Relaxed surfaces of Ni3Pd2Ag (P-1)

Miller indices refer to the conventional cell with roughly a = 4.9 Å, b = 4.9 Å, c = 15.7 Å, alpha = 81.2°, beta = 98.6°, gamma = 120.0°. A slab's termination, or an adsorbate's site, needn't be the most stable one. Unless it was free, the lattice is the bulk crystal's, which may come from another functional.

A (001) slab (4 Ag, 12 Ni and 8 Pd atoms, net moment 10.2 μB), relaxed in r2SCAN with the first 11 atoms held:
24
Lattice="4.8741 0 0 -2.4368 4.2236 0 0 0 27.6189" pbc="T T F"
Ni 1.18 0.809 11.53
Ni 3.617 0.809 11.53
Ni -0.039 2.921 11.53
Ni 2.398 2.921 11.53
Ni 1.181 2.215 13.465
Ni -0.036 0.101 13.564
Ni 2.388 0.103 13.566
Ni -1.256 2.231 13.56
Ag 3.601 0.851 15.837
Pd -1.289 3.657 15.776
Pd 1.164 2.247 15.859
Ag 3.63 0.788 7.175
Pd 1.192 2.197 7.323
Pd -1.243 3.602 7.252
Ni -0.033 1.516 9.498
Ni 2.396 1.515 9.498
Ni 1.181 3.616 9.498
Ni -1.257 3.626 9.602
Pd 0.358 0.855 18.117
Pd 2.785 2.281 18.116
Ag 0.336 3.68 18.131
Pd -0.475 2.256 20.365
Pd 1.987 3.686 20.365
Ag 1.972 0.869 20.491

A (001) slab (4 Ag, 12 Ni and 8 Pd atoms, net moment 10.1 μB), relaxed in r2SCAN:
24
Lattice="4.8741 0 0 -2.4368 4.2236 0 0 0 27.6006" pbc="T T F"
Ag -0.32 2.005 7.1
Pd 2.091 0.604 7.267
Pd 2.111 3.394 7.267
Ag 3.758 0.622 9.487
Pd -1.095 3.395 9.492
Pd 1.313 2.035 9.561
Ni -0.03 1.519 11.767
Ni 2.417 1.506 11.771
Ni 1.173 3.589 11.766
Ni -1.269 3.64 11.867
Ni 1.18 0.809 13.8
Ni 3.617 0.809 13.8
Ni -0.039 2.921 13.8
Ni 2.398 2.921 13.8
Ni 1.192 2.203 15.734
Ni -0.058 0.113 15.83
Ni 2.39 0.1 15.834
Ni -1.25 2.253 15.834
Pd -1.391 3.808 18.04
Ag 3.475 0.996 18.113
Pd 1.017 2.447 18.109
Pd 0.268 1.015 20.334
Pd 2.685 2.448 20.334
Ag 0.242 3.837 20.5
